Relaxed surfaces of CuPd2Co4Te12 (P-31m)

Miller indices refer to the conventional cell with roughly a = 6.8 Å, c = 10.8 Å. A slab's termination, or an adsorbate's site, needn't be the most stable one. Unless it was free, the lattice is the bulk crystal's, which may come from another functional.

A (0001) slab with C added as an adsorbate (1 C, 4 Co, 1 Cu, 2 Pd and 12 Te atoms), relaxed in RPBE with the first 10 atoms held:
20
Lattice="6.7565 0 0 -3.3783 5.8513 0 0 0 22.3702" pbc="T T F"
Te 4.387 0 5.752
Te 1.185 2.052 5.752
Te -2.193 3.799 5.752
Pd 0 0 7.111
Co 3.378 1.95 7.134
Co 0 3.901 7.134
Te 2.405 0 8.457
Te -1.202 2.083 8.457
Te 2.176 3.769 8.457
Cu 0 0 9.935
Te -2.11 3.654 11.292
Te 1.303 1.823 11.533
Te 1.148 5.634 11.533
Co 3.745 1.861 12.813
Co -0.106 3.539 12.813
Pd -3.186 5.519 12.932
C -1.349 2.336 13.483
Te 2.238 3.463 14.2
Te -0.74 5.645 14.2
Te -0.644 1.116 15.09

A (0001) slab with C added as an adsorbate (1 C, 4 Co, 1 Cu, 2 Pd and 12 Te atoms), relaxed in RPBE with the first 10 atoms held:
20
Lattice="6.7565 0 0 -3.3783 5.8513 0 0 0 22.3702" pbc="T T F"
Te 4.387 0 5.752
Te 1.185 2.052 5.752
Te -2.193 3.799 5.752
Pd 0 0 7.111
Co 3.378 1.95 7.134
Co 0 3.901 7.134
Te 2.405 0 8.457
Te -1.202 2.083 8.457
Te 2.176 3.769 8.457
Cu 0 0 9.935
Te 1.316 2.076 11.234
Te -2.218 3.947 11.492
Te 4.338 0.192 11.558
Co 0.082 3.851 12.471
Pd -0.057 0.314 12.925
Co 3.3 2.201 12.896
C -0.292 4.483 14.146
Te -1.285 2.517 14.439
Te 1.968 4.194 14.355
Te 2.165 0.546 14.551

A (0001) slab (4 Co, 1 Cu, 2 Pd and 12 Te atoms), relaxed in RPBE with the first 10 atoms held:
19
Lattice="6.7565 0 0 -3.3783 5.8513 0 0 0 22.3702" pbc="T T F"
Te 4.387 0 5.752
Te 1.185 2.052 5.752
Te -2.193 3.799 5.752
Pd 0 0 7.111
Co 3.378 1.95 7.134
Co 0 3.901 7.134
Te 2.405 0 8.457
Te -1.202 2.083 8.457
Te 2.176 3.769 8.457
Cu 0 0 9.935
Te 4.354 0.002 11.401
Te 1.203 2.086 11.401
Te -2.175 3.771 11.396
Pd 0.003 0.005 12.743
Co 3.38 1.956 12.723
Co 0 3.906 12.722
Te 2.37 0.008 14.107
Te -1.182 2.056 14.104
Te 2.193 3.806 14.103

A (0001) slab with CH3 added as an adsorbate (1 C, 4 Co, 1 Cu, 3 H, 2 Pd and 12 Te atoms), relaxed in RPBE with the first 10 atoms held:
23
Lattice="6.7565 0 0 -3.3783 5.8513 0 0 0 22.3702" pbc="T T F"
Te 4.387 0 5.752
Te 1.185 2.052 5.752
Te -2.193 3.799 5.752
Pd 0 0 7.111
Co 3.378 1.95 7.134
Co 0 3.901 7.134
Te 2.405 0 8.457
Te -1.202 2.083 8.457
Te 2.176 3.769 8.457
Cu 0 0 9.935
Te 4.33 0 11.383
Te 1.179 2.087 11.402
Te 4.557 3.764 11.402
Pd 6.687 0 12.779
Co 3.375 1.972 12.762
Co -0.003 3.879 12.762
Te 2.34 0 14.034
Te 5.544 2.057 14.133
Te 2.166 3.794 14.133
C 2.453 0 16.252
H 1.423 0 16.622
H 2.988 0.904 16.558
H -0.39 4.947 16.558
